Relaxed structures from a DFT study of C2 adsorbed on Rh(111)

They can include metastable forms and reference structures, such as a clean host or a free molecule. Learned potentials proposed many of the starting structures, and made any amorphous part.

A slab (C2Rh64), relaxed in rev-vdW-DF2 with the first 32 atoms held:
66
Lattice="10.7803 0 0 -5.3901 9.336 0 0 0 20" pbc="T T F"
Rh 0 1.556 6
Rh 2.695 1.556 6
Rh 5.39 1.556 6
Rh 8.085 1.556 6
Rh -1.347 3.89 6
Rh 1.347 3.89 6
Rh 4.043 3.89 6
Rh 6.738 3.89 6
Rh -2.695 6.224 6
Rh 0 6.224 6
Rh 2.695 6.224 6
Rh 5.39 6.224 6
Rh -4.043 8.558 6
Rh -1.348 8.558 6
Rh 1.348 8.558 6
Rh 4.043 8.558 6
Rh 1.347 0.778 8.2
Rh 4.043 0.778 8.2
Rh 6.738 0.778 8.2
Rh 9.433 0.778 8.2
Rh 0 3.112 8.2
Rh 2.695 3.112 8.2
Rh 5.39 3.112 8.2
Rh 8.085 3.112 8.2
Rh -1.347 5.446 8.2
Rh 1.347 5.446 8.2
Rh 4.043 5.446 8.2
Rh 6.738 5.446 8.2
Rh -2.695 7.78 8.2
Rh 0 7.78 8.2
Rh 2.695 7.78 8.2
Rh 5.39 7.78 8.2
Rh 1.343 2.335 10.343
Rh 0.002 0.004 10.37
Rh 2.687 0.001 10.365
Rh 5.385 0.003 10.362
Rh 8.084 0.001 10.361
Rh 4.043 2.343 10.353
Rh 6.734 2.347 10.359
Rh 9.425 2.342 10.351
Rh -2.695 4.68 10.361
Rh 0.009 4.656 10.388
Rh 2.677 4.654 10.394
Rh 5.382 4.682 10.36
Rh -4.046 7.032 10.402
Rh -1.35 7 10.372
Rh 1.343 6.995 10.365
Rh 4.033 7.003 10.37
Rh 5.407 1.562 12.529
Rh 8.056 1.56 12.527
Rh -1.401 3.915 12.525
Rh 4.077 3.908 12.526
Rh 6.729 3.907 12.525
Rh -2.703 6.245 12.54
Rh 0.005 6.202 12.543
Rh 2.681 6.205 12.538
Rh 5.384 6.245 12.532
Rh -1.298 8.522 12.536
Rh 3.986 8.531 12.536
Rh 1.343 8.55 12.527
Rh 2.825 1.534 12.555
Rh -0.139 1.553 12.558
Rh 1.34 3.865 12.708
Rh -4.042 8.557 12.717
C 1.348 2.224 13.832
C 1.334 0.84 13.863
